Relaxed structures from a DFT study of Ta on Al's site in GaAl7N8 (Cm)

They can include metastable forms and reference structures, such as a clean host or a free molecule. Learned potentials proposed many of the starting structures, and made any amorphous part.

A periodic cell (Al27Ga4N32Ta, charge -3, atomic moments summing to 0.6 μB), relaxed in r2SCAN:
64
Lattice="-5.0094 -6.2314 -5.3961 5.0094 -6.2314 5.3961 -5.0098 -6.2314 5.3975" pbc="T T T"
Al -5.019 -7.836 -2.721
N -4.367 -9.398 -1.903
Al -2.53 -3.162 -1.852
Al -7.502 -9.391 -1.81
Al -2.506 -9.367 -1.848
Al -2.556 -6.265 -1.833
N -4.444 -6.368 -1.722
N -6.768 -9.404 -0.127
N -2.003 -9.281 -0.063
Ga -0.089 -6.136 -0.057
Ga -4.891 -9.366 -0.036
N -2.03 -6.215 -0.024
N -1.928 -3.162 -0.011
Al -0.028 -3.14 -0.02
Al -0.073 -9.297 0.116
Ga 0.025 -12.374 0.15
N -4.317 -10.961 0.902
Al -7.369 -10.94 0.927
Al -2.332 -10.926 0.88
Al -2.523 -7.777 0.905
N 0.451 -7.603 0.886
Al -2.565 -4.686 0.886
N 0.594 -4.63 0.904
N 0.592 -1.699 0.909
N -4.396 -7.774 0.965
Ta 0.189 -10.87 2.304
N -1.913 -14.073 2.676
N -6.906 -14.042 2.684
Al -5.012 -14.047 2.744
Al -4.909 -10.939 2.684
Al -5.028 -7.809 2.726
N -1.939 -7.817 2.712
Al -0.033 -7.815 2.687
N -1.923 -4.716 2.667
Al -0.017 -4.705 2.671
N -6.782 -10.976 2.767
N -1.993 -10.962 2.751
N -4.373 -12.498 3.56
Al -2.48 -12.523 3.626
N -4.411 -9.363 3.6
Al -2.507 -9.39 3.602
N -4.395 -6.262 3.609
Al -2.502 -6.261 3.61
Al 2.475 -6.294 3.566
N 0.574 -6.237 3.571
N -4.42 -15.609 3.666
N 0.616 -9.233 3.736
N 2.965 -6.326 5.343
N -1.954 -12.565 5.439
Al -0.057 -12.52 5.43
N -1.991 -9.385 5.422
N -1.831 -6.283 5.375
Al 0.08 -6.262 5.395
Ga -0.053 -9.363 5.464
Al -2.665 -14.272 6.312
Al -2.529 -10.977 6.294
Al -2.546 -7.791 6.297
Al 2.487 -7.836 6.279
N 0.559 -10.973 6.368
N 0.599 -7.788 6.381
N -3.677 -15.958 6.712
N -1.907 -14.064 8.079
N -1.908 -10.95 8.097
Al -0.013 -10.943 8.165

A periodic cell (Al27Ga4N32Ta, charge -1, atomic moments summing to 0.7 μB), relaxed in r2SCAN:
64
Lattice="-5.0094 -6.2314 -5.3961 5.0094 -6.2314 5.3961 -5.0098 -6.2314 5.3975" pbc="T T T"
Al -5.013 -7.766 -2.772
N -4.381 -9.342 -1.866
Al -2.5 -9.364 -1.819
Al -7.516 -9.35 -1.811
Al -2.473 -6.263 -1.781
Al -2.502 -3.124 -1.799
N -4.358 -6.326 -1.702
N -6.862 -9.293 -0.054
N -1.893 -9.369 0
Ga -4.947 -9.316 -0.025
Al -5.006 -6.25 0.05
N -1.954 -6.256 0.021
Ga -0.011 -6.217 0.003
N -1.917 -3.167 0.009
Al -0.012 -3.17 -0.01
Ga -0.165 -12.514 0.23
Al -2.483 -10.99 0.872
Al -7.314 -10.864 0.864
N -4.41 -10.935 0.902
Al -2.503 -7.813 0.93
N 0.606 -7.77 0.915
Al -2.524 -4.702 0.92
N 0.608 -4.665 0.92
N 0.664 -1.741 0.891
N -4.38 -7.757 0.975
Ta -0.004 -11.068 2.38
N -6.905 -14.033 2.704
Al -5.021 -14.02 2.683
N -1.921 -14.041 2.676
N -6.89 -10.932 2.716
Al -4.98 -10.912 2.694
N -2.052 -10.892 2.727
N -1.925 -7.795 2.723
Al -0.021 -7.787 2.704
N -1.925 -4.685 2.711
Al -0.023 -4.663 2.691
Al -5.021 -7.774 2.754
Al 2.442 -6.266 3.529
N 0.549 -6.216 3.546
N -4.415 -15.557 3.556
N -4.405 -12.478 3.561
Al -2.521 -12.501 3.599
N -4.445 -9.356 3.599
Al -2.549 -9.332 3.621
N 0.639 -9.271 3.62
Al -2.531 -6.232 3.646
N -4.437 -6.229 3.676
Al -4.996 -15.472 5.323
N 2.835 -6.341 5.303
N -1.903 -12.472 5.395
N -1.951 -9.369 5.397
Ga -0.017 -9.374 5.4
Al 0.058 -6.256 5.369
N -1.858 -6.248 5.408
N -4.081 -16.761 6.203
Al -2.503 -14.04 6.285
Al -2.512 -10.915 6.295
Al -2.495 -7.804 6.294
N 0.572 -7.787 6.329
Al 2.446 -7.849 6.283
N 0.599 -10.958 6.356
N -1.906 -14.043 8.067
N -1.91 -10.926 8.088
Al -0.01 -10.929 8.146

A periodic cell (Al27Ga4N32Ta, charge -1, atomic moments summing to 1.8 μB), relaxed in r2SCAN:
64
Lattice="-5.0094 -6.2314 -5.3961 5.0094 -6.2314 5.3961 -5.0098 -6.2314 5.3975" pbc="T T T"
Al -5.033 -7.751 -2.709
N -4.401 -9.355 -1.878
Al -2.518 -9.35 -1.831
Al -2.513 -6.256 -1.775
Al -2.472 -3.117 -1.773
N -4.381 -6.342 -1.678
Ga -0.062 -12.498 0.038
N -6.901 -9.316 -0.026
Ga -4.966 -9.326 -0.03
N -1.947 -9.333 -0.035
Al -0.036 -9.315 -0.036
Al -5.016 -6.252 0.042
N -1.953 -6.236 0.026
Ga -0.012 -6.236 0.014
N -1.899 -3.136 0.032
Al -0.002 -3.135 0.018
Al -7.34 -10.909 0.843
N -4.408 -10.941 0.9
Al -2.467 -10.915 0.926
Al -2.516 -7.802 0.918
N 0.615 -7.822 0.914
Al -2.52 -4.684 0.922
N 0.61 -4.655 0.924
N 0.634 -1.632 0.914
N -4.394 -7.772 0.963
Ta 0.049 -10.929 2.381
N -6.913 -14.02 2.695
Al -5.024 -14.02 2.694
N -1.928 -14.039 2.704
N -6.916 -10.922 2.7
Al -4.974 -10.918 2.702
Al -5.021 -7.799 2.721
N -1.925 -7.803 2.713
Al -0.025 -7.833 2.697
N -1.92 -4.683 2.715
Al -0.018 -4.68 2.695
N -2.095 -10.918 2.771
N -4.435 -15.562 3.571
Al -2.527 -15.584 3.597
N -4.423 -12.488 3.578
Al -2.522 -12.49 3.62
N -4.457 -9.349 3.62
Al -2.548 -9.35 3.615
N 0.674 -9.277 3.645
N -4.41 -6.252 3.577
Al -2.511 -6.245 3.609
N 0.574 -6.24 3.558
Al 2.468 -6.248 3.561
N -1.914 -12.478 5.42
N -1.961 -9.356 5.408
Ga -0.012 -9.359 5.415
N -1.85 -6.27 5.38
Al 0.045 -6.255 5.37
N 2.979 -6.267 5.355
N -4.155 -17.056 6.007
Al -2.501 -14.037 6.305
Al -2.508 -10.918 6.3
N 0.601 -10.949 6.346
Al -2.496 -7.791 6.301
N 0.606 -7.763 6.332
Al 2.486 -7.807 6.309
N -1.902 -14.034 8.094
N -1.908 -10.918 8.094
Al -0.008 -10.916 8.123

A periodic cell (Al27Ga4N32Ta, charge +1, atomic moments summing to 0.7 μB), relaxed in r2SCAN:
64
Lattice="-5.0094 -6.2314 -5.3961 5.0094 -6.2314 5.3961 -5.0098 -6.2314 5.3975" pbc="T T T"
Al -5.021 -7.844 -2.697
N -4.377 -9.368 -1.839
Al -2.486 -9.357 -1.813
Al -2.466 -6.281 -1.775
Al -2.431 -3.067 -1.769
N -4.37 -6.35 -1.747
N -6.958 -9.338 -0.013
Ga -5.009 -9.344 -0.012
N -1.902 -9.349 -0.006
Al -5.016 -6.263 0.039
N -1.943 -6.235 0.016
Ga 0.002 -6.231 0.009
N -1.892 -3.112 0.021
Al 0.011 -3.126 0.016
N 0.65 -10.91 0.771
Al -7.458 -10.91 0.851
N -4.422 -10.935 0.928
Al -2.53 -10.891 0.883
N -4.388 -7.779 0.93
Al -2.501 -7.799 0.908
N 0.61 -7.839 0.928
Al -2.501 -4.672 0.907
N 0.615 -4.65 0.926
N 0.608 -1.588 0.924
N -6.893 -14.03 2.694
Al -5 -14.011 2.703
N -1.9 -14.017 2.703
N -6.993 -10.907 2.704
Al -5.033 -10.91 2.705
N -1.934 -10.881 2.698
Ta 0.152 -10.843 2.694
Al -5.006 -7.793 2.691
N -1.9 -7.791 2.704
Al -0.014 -7.721 2.696
N -1.901 -4.667 2.7
Al -0.004 -4.669 2.699
N -4.379 -6.244 3.532
N -4.413 -15.576 3.571
Al -2.514 -15.576 3.584
N -4.399 -12.457 3.567
Al -2.498 -12.468 3.607
N -4.446 -9.353 3.601
Al -2.546 -9.321 3.603
Al -2.489 -6.227 3.591
N 0.595 -6.207 3.597
Al 2.493 -6.219 3.582
N 0.656 -9.212 3.661
Al -5.016 -15.556 5.345
Ga -5.044 -6.292 5.33
N -1.905 -12.467 5.4
N -1.974 -9.345 5.399
N -1.89 -6.243 5.388
Al 0.012 -6.234 5.394
N 3.037 -6.229 5.39
Ga -0.037 -9.323 5.484
Al -2.504 -14.024 6.301
Al -2.507 -10.914 6.304
N 0.611 -10.943 6.306
Al -2.508 -7.78 6.305
Al 2.504 -7.788 6.308
N 0.618 -7.741 6.334
N -1.892 -14.004 8.093
N -1.889 -10.91 8.091
Al 0.005 -10.913 8.092

A periodic cell (Al27Ga4N32Ta, charge -1, atomic moments summing to 1.9 μB), relaxed in r2SCAN:
64
Lattice="-5.0094 -6.2314 -5.3961 5.0094 -6.2314 5.3961 -5.0098 -6.2314 5.3975" pbc="T T T"
Al -5.032 -7.904 -2.684
Al -7.539 -9.394 -1.782
N -4.386 -9.43 -1.828
Al -2.499 -9.393 -1.793
Al -2.503 -6.323 -1.758
Al -2.406 -3.097 -1.751
N -4.348 -6.539 -1.7
N -6.966 -9.382 0.014
Ga -5.015 -9.366 0.006
N -1.924 -9.389 0.012
Al -0.018 -9.378 0
N -1.94 -6.276 0.037
Ga -0.001 -6.272 0.006
Ga -0.032 -0.053 0.011
N -1.868 -3.163 0.051
N 0.635 -10.911 0.806
Al -7.513 -10.952 0.894
N -4.439 -10.981 0.919
Al -2.543 -10.953 0.904
N 0.605 -7.857 0.929
N -4.399 -7.794 0.946
Al -2.521 -7.835 0.924
Al -2.501 -4.716 0.934
N 0.61 -4.69 0.942
N 0.604 -1.63 0.941
N -6.892 -14.076 2.714
Al -5.008 -14.074 2.698
N -1.919 -14.083 2.716
Al -5.015 -10.955 2.71
N -2.036 -10.969 2.682
N -6.967 -10.949 2.726
Al -4.987 -7.822 2.709
N -1.906 -7.835 2.721
Al -0.011 -7.744 2.701
N -1.901 -4.717 2.734
Al -0.01 -4.711 2.716
Ta 0.131 -10.882 2.907
N -4.426 -15.611 3.613
N -4.413 -12.518 3.57
Al -2.502 -12.509 3.611
N -4.441 -9.39 3.614
Al -2.508 -9.416 3.609
N 0.785 -9.074 3.643
N -4.384 -6.287 3.589
Al -2.5 -6.278 3.622
Al 2.487 -6.274 3.597
N 0.589 -6.222 3.604
N -1.934 -12.514 5.425
Al -0.012 -12.46 5.399
Ga -0.035 -9.482 5.365
Al -4.985 -9.392 5.423
N -2.01 -9.38 5.43
N -1.902 -6.283 5.416
Al 0.001 -6.298 5.405
N 3.024 -6.287 5.4
Al -2.504 -14.063 6.326
Al -2.508 -10.955 6.321
Al -2.509 -7.823 6.331
N 0.593 -7.824 6.329
Al 2.475 -7.848 6.317
N 0.643 -10.996 6.422
N -1.854 -14.029 8.099
N -1.896 -10.952 8.119
Al 0.001 -10.953 8.149

A periodic cell (Al55Ga8N64Ta, charge +2), relaxed in r2SCAN:
128
Lattice="-10.0192 -6.2314 0.0014 10.0192 -6.2314 -0.0014 -0.0004 -6.2314 10.7936" pbc="T T T"
N -1.897 -9.345 0.002
N 3.103 -6.231 0.002
N -1.903 -3.116 0.005
Al -2.534 -10.899 0.843
N 0.643 -10.874 0.854
Al 2.591 -10.909 0.866
Al -7.505 -7.794 0.902
N -4.396 -7.762 0.925
Al -2.509 -7.786 0.9
N 0.61 -7.824 0.926
Al 2.51 -7.78 0.9
N 5.621 -7.752 0.922
Al 7.507 -7.8 0.901
N -4.415 -4.706 0.924
Al -2.513 -4.67 0.905
Al 2.505 -4.678 0.904
N 5.623 -4.705 0.923
N 0.61 -4.642 0.928
N 0.613 -1.589 0.926
N -1.89 -10.899 2.698
Ta 0.067 -10.9 2.698
N 3.063 -10.91 2.701
N -6.907 -7.799 2.697
Al -5.007 -7.795 2.697
N -1.902 -7.79 2.702
N 3.111 -7.775 2.696
Al 5.011 -7.78 2.694
N 8.119 -7.796 2.701
Al -0.015 -7.72 2.684
Al -5.006 -4.675 2.701
N -1.906 -4.67 2.698
Al -0.005 -4.673 2.702
N 3.11 -4.678 2.698
Al 5 -4.675 2.698
Al -0.015 -1.632 2.686
Al -2.52 -12.514 3.628
N 0.62 -12.521 3.63
Al 2.578 -12.497 3.615
Al -7.496 -9.359 3.602
N -4.417 -9.353 3.598
Al 7.492 -9.36 3.596
Al -2.544 -9.296 3.623
N 0.651 -9.287 3.596
Al 2.601 -9.316 3.618
N 5.582 -9.345 3.595
N -4.405 -6.234 3.56
Al -2.504 -6.219 3.601
N 0.592 -6.221 3.603
Al 2.498 -6.222 3.597
N 5.634 -6.226 3.559
N 0.627 -3.129 3.567
N -1.897 -12.463 5.399
N 3.058 -12.466 5.407
Ga 5.017 -12.465 5.41
N -6.915 -9.349 5.399
Al -5.014 -9.349 5.406
N -1.954 -9.348 5.396
N 3.114 -9.347 5.41
Al 5.025 -9.346 5.41
N 8.055 -9.347 5.391
N -1.91 -6.234 5.396
Al -0.004 -6.223 5.401
N 3.05 -6.232 5.394
Ga 4.999 -6.229 5.404
Ga -0.011 -3.126 5.402
Al -0.006 -12.485 5.47
Ga -0.021 -9.329 5.483
Al -2.505 -14.026 6.313
N 0.621 -14.004 6.326
Al 2.516 -14.031 6.312
Al -7.511 -10.903 6.306
N -4.394 -10.872 6.318
Al -2.51 -10.91 6.313
N 0.618 -10.939 6.318
Al 2.519 -10.903 6.312
N 5.625 -10.873 6.323
Al 7.517 -10.909 6.303
N -4.394 -7.827 6.321
Al -2.507 -7.778 6.313
Al 2.519 -7.788 6.31
N 5.627 -7.817 6.319
N 0.622 -7.744 6.323
N 0.615 -4.707 6.319
Al -5.003 -14.023 8.1
N -1.893 -14.016 8.099
Al 0.004 -14.021 8.098
N 3.118 -14.024 8.099
N -6.904 -10.902 8.098
Al -5.004 -10.904 8.099
N -1.892 -10.909 8.096
Al 0.005 -10.908 8.111
N 3.113 -10.902 8.099
Al 5.012 -10.904 8.102
N 8.122 -10.91 8.096
Al -5.004 -7.791 8.101
N -1.892 -7.786 8.099
Al 0.004 -7.786 8.099
N 3.117 -7.796 8.098
Al -0.001 -4.674 8.09
N 0.637 -6.229 8.945
Al -2.491 -15.577 8.982
N 0.601 -15.58 8.981
Al 2.506 -15.577 8.979
Al -7.482 -12.466 8.985
N -4.413 -12.463 8.991
Al -2.512 -12.462 8.988
N 0.627 -12.467 8.956
Al 2.525 -12.463 8.992
N 5.603 -12.462 8.997
Al 7.501 -12.464 8.977
N -4.379 -9.347 8.954
Al -2.486 -9.349 8.993
N 0.592 -9.343 8.992
Al 2.499 -9.348 8.987
N 5.638 -9.348 8.958
Al -0.006 -15.528 10.74
Ga -0.02 -6.295 10.733
N 3.057 -15.569 10.784
N -6.904 -12.474 10.791
Al -4.992 -12.471 10.786
N -1.961 -12.461 10.793
Ga -0.008 -12.452 10.784
Al 5.004 -12.463 10.79
N 8.065 -12.465 10.79
Al 0.002 -9.359 10.788
Ga -5.001 -9.339 10.782
N 3.049 -9.35 10.79
Ga 4.998 -9.344 10.785

A periodic cell (Al55Ga8N64Ta, atomic moments summing to 1.4 μB), relaxed in r2SCAN:
128
Lattice="-10.0192 -6.2314 0.0014 10.0192 -6.2314 -0.0014 -0.0004 -6.2314 10.7936" pbc="T T T"
N 3.106 -6.23 0.001
Al 5.015 -6.228 0
N -1.908 -3.12 0.002
Al 0 -3.119 0.001
Ga 5.005 -3.117 -0.001
N 0.666 -10.868 0.699
Al 2.539 -10.909 0.839
Al -2.49 -10.901 0.91
Al -7.512 -7.785 0.91
N -4.391 -7.759 0.921
Al -2.504 -7.794 0.904
N 0.609 -7.824 0.926
Al 2.511 -7.785 0.907
N 5.63 -7.753 0.919
Al 7.517 -7.792 0.904
N -4.42 -4.705 0.93
Al -2.518 -4.67 0.91
Al 2.51 -4.676 0.906
N 5.629 -4.704 0.917
N 0.612 -4.641 0.923
N 0.607 -1.588 0.93
Al -4.991 -10.907 2.702
N -1.903 -10.904 2.698
Ta 0.292 -10.901 2.703
N 3.015 -10.906 2.699
Al 4.966 -10.907 2.7
N -6.89 -7.804 2.695
Al -4.998 -7.796 2.698
N -1.908 -7.782 2.7
N 3.134 -7.765 2.691
Al 5.025 -7.777 2.697
N 8.11 -7.808 2.699
Al -0.016 -7.723 2.705
N -1.911 -4.671 2.699
Al -0.009 -4.673 2.699
N 3.127 -4.678 2.694
Al -0.017 -1.629 2.712
Al -2.47 -12.459 3.596
Al 2.512 -12.522 3.623
Al -7.493 -9.359 3.594
Al -2.499 -9.355 3.589
N 5.577 -9.355 3.595
Al 7.488 -9.354 3.593
N -4.408 -9.345 3.599
Al 2.556 -9.287 3.629
N -4.41 -6.223 3.56
Al -2.508 -6.226 3.597
N 0.595 -6.196 3.598
Al 2.499 -6.22 3.589
N 5.648 -6.232 3.563
N 0.631 -3.155 3.563
N 0.631 -12.665 3.713
N 0.683 -9.148 3.669
N -1.908 -12.467 5.41
N 3.067 -12.466 5.412
Ga 5.01 -12.461 5.407
N -6.912 -9.347 5.398
Al -5.004 -9.347 5.396
N -1.963 -9.346 5.401
Ga -0.022 -9.318 5.448
N 3.124 -9.345 5.419
Al 5.02 -9.348 5.409
N 8.056 -9.349 5.391
N -1.908 -6.231 5.396
Al 0.004 -6.227 5.396
N 3.052 -6.232 5.392
Ga 5.007 -6.231 5.391
Ga -0.002 -3.119 5.394
Al -0.013 -12.502 5.451
Al -2.508 -14.02 6.305
N 0.617 -14.011 6.349
Al 2.508 -14.029 6.311
Al -7.514 -10.902 6.302
N -4.4 -10.873 6.321
Al -2.509 -10.91 6.303
N 0.611 -10.94 6.316
Al 2.508 -10.903 6.3
N 5.632 -10.872 6.324
Al 7.523 -10.909 6.307
N -4.396 -7.822 6.32
Al -2.508 -7.785 6.304
Al 2.508 -7.788 6.31
N 5.623 -7.82 6.32
N 0.616 -7.739 6.341
N 0.612 -4.706 6.319
Al -5.007 -14.021 8.098
N -1.903 -14.016 8.099
Al -0.005 -14.017 8.101
N 3.117 -14.02 8.099
Al -10.013 -10.906 8.097
N -6.91 -10.901 8.099
Al -5.01 -10.903 8.097
N -1.897 -10.909 8.096
Al 0.002 -10.906 8.1
N 3.107 -10.901 8.096
Al 5.008 -10.903 8.098
N 8.124 -10.909 8.1
Al -5.007 -7.791 8.098
N -1.901 -7.786 8.097
Al -0.002 -7.787 8.098
N 3.116 -7.797 8.098
N 0.631 -6.242 8.932
Al -2.496 -15.579 8.991
N 0.596 -15.564 8.963
Al 2.497 -15.572 8.981
Al -7.496 -12.469 8.987
N -4.416 -12.461 8.992
Al -2.516 -12.461 8.987
N 0.622 -12.462 8.959
Al 2.521 -12.462 8.994
N 5.597 -12.462 8.991
Al 7.499 -12.462 8.985
N -4.381 -9.348 8.954
Al -2.488 -9.348 8.991
N 0.588 -9.346 8.995
Al 2.495 -9.348 8.99
N 5.629 -9.347 8.955
Al -0.012 -15.547 10.736
Ga -0.024 -6.262 10.741
N -1.907 -15.573 10.788
N 3.071 -15.561 10.778
Ga 5.014 -15.567 10.785
N -6.896 -12.48 10.784
Al -4.998 -12.471 10.79
N -1.964 -12.459 10.791
Ga -0.008 -12.456 10.791
N 8.055 -12.468 10.783
N 3.049 -9.347 10.79

A periodic cell (Al55Ga8N64Ta, charge -2, atomic moments summing to 1.2 μB), relaxed in r2SCAN:
128
Lattice="-10.0192 -6.2314 0.0014 10.0192 -6.2314 -0.0014 -0.0004 -6.2314 10.7936" pbc="T T T"
N -6.833 -6.252 0.001
Ga -0.169 -12.471 0.199
N 1.04 -10.585 0.71
Al -2.385 -10.959 0.899
Al 2.784 -10.862 0.873
Al -7.496 -7.792 0.898
N -4.375 -7.769 0.923
Al -2.49 -7.813 0.9
N 0.644 -7.755 0.897
Al 2.539 -7.782 0.888
N 5.617 -7.768 0.947
Al 7.49 -7.823 0.899
N -4.39 -4.711 0.921
Al -2.491 -4.688 0.901
N 0.631 -4.652 0.916
Al 2.532 -4.678 0.899
N 5.653 -4.706 0.906
N 0.667 -1.698 0.9
Ta 0.071 -10.926 2.287
Al 0.001 -13.965 2.649
Al -4.958 -10.911 2.688
N 3.171 -10.911 2.734
N -6.886 -7.786 2.697
Al -4.997 -7.79 2.696
N -1.902 -7.792 2.697
Al 0.005 -7.828 2.682
N 3.116 -7.79 2.696
Al 5.004 -7.8 2.706
N 8.106 -7.812 2.692
Al -4.964 -4.681 2.724
N -1.894 -4.676 2.694
Al 0.015 -4.668 2.692
N 3.132 -4.679 2.696
N -2.076 -10.913 2.764
N 0.619 -3.112 3.547
Al -2.512 -12.483 3.6
Al 2.51 -12.474 3.602
N 5.619 -9.351 3.606
Al -7.503 -9.347 3.582
N -4.437 -9.333 3.608
Al -2.525 -9.349 3.596
Al 2.528 -9.34 3.613
Al 7.523 -9.35 3.588
N 5.605 -6.258 3.575
N -4.359 -6.24 3.562
Al -2.466 -6.24 3.591
N 0.587 -6.223 3.593
Al 2.491 -6.233 3.582
N 0.645 -12.541 3.676
N 0.677 -9.256 3.658
N -1.911 -12.473 5.402
Al 0.001 -12.461 5.394
N 3.071 -12.46 5.405
N -6.928 -9.35 5.4
Ga -10.013 -9.339 5.383
Al -5.021 -9.349 5.39
N -1.961 -9.346 5.398
Ga -0.003 -9.329 5.412
N 3.124 -9.338 5.42
Al 5.02 -9.345 5.4
N 8.064 -9.347 5.39
Ga -5.005 -6.232 5.391
N -1.899 -6.233 5.394
Al 0.013 -6.234 5.399
N 3.033 -6.229 5.398
Ga 4.984 -6.234 5.395
Al -2.505 -14.017 6.297
N 0.609 -13.985 6.323
Al 2.494 -14.021 6.296
Al -7.531 -10.901 6.315
N -4.407 -10.875 6.316
Al -2.506 -10.911 6.288
N 0.614 -10.934 6.32
Al 2.502 -10.898 6.296
N 5.633 -10.872 6.307
Al 7.527 -10.908 6.292
N -4.397 -7.827 6.305
Al -2.501 -7.794 6.289
Al 2.491 -7.787 6.317
N 5.618 -7.819 6.322
N 0.599 -4.705 6.339
N 0.608 -7.734 6.368
Al -0.008 -17.142 8.141
N -1.901 -14.015 8.081
Al -0.001 -14.009 8.084
N 3.102 -14.029 8.081
N -6.92 -10.905 8.111
Al -5.016 -10.907 8.096
N -1.89 -10.915 8.082
Al 0.009 -10.903 8.086
N 3.098 -10.89 8.087
Al 4.992 -10.897 8.075
N 8.105 -10.913 8.082
Al -5.026 -7.8 8.074
N -1.901 -7.795 8.067
Al -0.005 -7.756 8.145
N 3.095 -7.772 8.112
Al 4.995 -7.783 8.096
N 0.633 -12.453 8.942
N 5.551 -12.465 8.935
Al 7.453 -12.485 8.929
N -4.353 -9.349 8.917
N 5.618 -9.345 8.93
Al -2.507 -15.579 8.967
Al 2.487 -15.573 9.002
N 0.582 -15.544 8.966
N -4.398 -12.462 8.979
Al -2.5 -12.466 8.976
Al 2.537 -12.461 8.991
Al -7.545 -12.449 9.045
N 0.588 -9.352 8.986
Al -2.467 -9.348 8.973
Al 2.494 -9.339 8.994
N 0.578 -6.217 9.056
N -1.932 -15.557 10.738
N 3.193 -15.509 10.739
N 7.851 -12.569 10.689
Al -0.017 -15.51 10.779
Al -4.956 -12.489 10.782
N -1.957 -12.47 10.78
N 3.141 -12.452 10.783
Al 5.072 -12.461 10.78
Ga 0.007 -12.444 10.779
N -1.904 -9.378 10.784
Al 0.012 -9.374 10.787
N 3.081 -9.353 10.78
Ga 5.034 -9.368 10.788
Ga -4.931 -9.319 10.759

A periodic cell (Al55Ga8N64Ta, charge -1, atomic moments summing to 1.8 μB), relaxed in r2SCAN:
128
Lattice="-10.0192 -6.2314 0.0014 10.0192 -6.2314 -0.0014 -0.0004 -6.2314 10.7936" pbc="T T T"
Ga 9.976 -6.259 0.031
N -1.958 -6.228 -0.001
Ga 0.003 -6.22 0.001
Al 5.034 -6.218 0.002
N -1.9 -3.119 0.004
Al 0.013 -3.127 0.004
Ga 5.021 -3.129 0.001
N 0.869 -10.823 0.614
Al 2.683 -10.9 0.839
Al -2.443 -10.903 0.933
Al -7.494 -7.791 0.904
N -4.385 -7.765 0.931
Al -2.498 -7.8 0.91
N 0.633 -7.797 0.906
Al 2.525 -7.782 0.9
Al 7.517 -7.787 0.913
N 5.632 -7.747 0.934
N -4.401 -4.705 0.923
Al -2.5 -4.671 0.911
Al 2.522 -4.676 0.907
N 5.643 -4.703 0.917
N 0.623 -4.643 0.926
N 0.644 -1.63 0.912
Ta 0.043 -10.917 2.372
Al -0.013 -13.985 2.692
Al -4.977 -10.908 2.704
N 3.101 -10.912 2.695
N -6.901 -7.784 2.701
Al -5.01 -7.786 2.706
N -1.916 -7.787 2.708
Al -0.012 -7.825 2.692
N 3.114 -7.789 2.697
Al 5.005 -7.792 2.705
N 8.098 -7.806 2.709
Al -5.006 -4.678 2.712
N -1.901 -4.672 2.701
Al 0.004 -4.672 2.703
N 3.123 -4.678 2.701
N -2.085 -10.908 2.783
N 0.619 -3.119 3.549
Al -2.521 -12.483 3.626
Al 2.495 -12.479 3.615
N 5.597 -9.354 3.6
Al 7.505 -9.353 3.595
Al -7.504 -9.347 3.592
N -4.447 -9.329 3.615
Al -2.541 -9.335 3.619
N 0.671 -9.271 3.648
Al 2.531 -9.337 3.618
N 5.599 -6.253 3.58
N -4.384 -6.228 3.564
Al -2.486 -6.23 3.598
N 0.584 -6.233 3.586
Al 2.49 -6.233 3.587
N 0.63 -12.557 3.704
Ga 0.004 -15.569 5.386
N -1.913 -12.471 5.423
Al -0.004 -12.468 5.424
N 3.073 -12.46 5.409
Ga 5.014 -12.46 5.402
N -6.927 -9.345 5.406
Al -5.021 -9.342 5.403
N -1.962 -9.339 5.415
Ga -0.008 -9.342 5.418
N 3.126 -9.348 5.415
Al 5.022 -9.348 5.406
N 8.061 -9.347 5.394
N -1.902 -6.231 5.399
Al 0.009 -6.233 5.392
N 3.035 -6.232 5.399
Ga 4.987 -6.235 5.404
Al -2.505 -14.02 6.308
N 0.613 -13.993 6.339
Al 2.499 -14.019 6.306
Al -7.526 -10.901 6.308
N -4.408 -10.871 6.322
Al -2.509 -10.907 6.302
N 0.616 -10.936 6.335
Al 2.506 -10.901 6.303
N 5.636 -10.872 6.322
Al 7.529 -10.908 6.302
N -4.394 -7.821 6.321
Al -2.501 -7.783 6.308
Al 2.498 -7.794 6.309
N 5.622 -7.822 6.324
N 0.612 -7.745 6.341
N 0.604 -4.704 6.323
Al 0.003 -17.137 8.112
N -1.9 -14.014 8.096
Al -0.002 -14.012 8.094
N 3.115 -14.02 8.095
N -6.911 -10.901 8.104
Al -5.008 -10.902 8.101
N -1.892 -10.908 8.098
Al 0.007 -10.904 8.101
N 3.109 -10.899 8.096
Al 5.005 -10.902 8.093
N 8.118 -10.907 8.094
Al -5.008 -7.788 8.094
N -1.897 -7.785 8.095
Al 0.001 -7.781 8.106
N 3.109 -7.792 8.1
Al 5.006 -7.791 8.097
N -4.366 -9.345 8.943
N 5.623 -9.347 8.947
Al -2.503 -15.576 8.98
N 0.589 -15.552 8.968
Al 2.491 -15.569 8.988
Al -7.512 -12.466 9.002
N -4.403 -12.463 8.985
Al -2.505 -12.463 8.986
N 0.626 -12.459 8.958
Al 2.526 -12.46 8.995
N 5.591 -12.461 8.982
Al 7.494 -12.463 8.974
Al -2.475 -9.345 8.989
N 0.591 -9.348 8.996
Al 2.498 -9.347 8.994
N 0.614 -6.24 8.968
N -1.927 -15.555 10.76
Al -0.02 -15.538 10.766
N 3.129 -15.538 10.762
N -6.85 -12.495 10.775
Al -4.966 -12.484 10.785
N 3.121 -12.458 10.792
N 8.015 -12.487 10.756
N 3.066 -9.352 10.788
Ga -4.964 -9.319 10.779
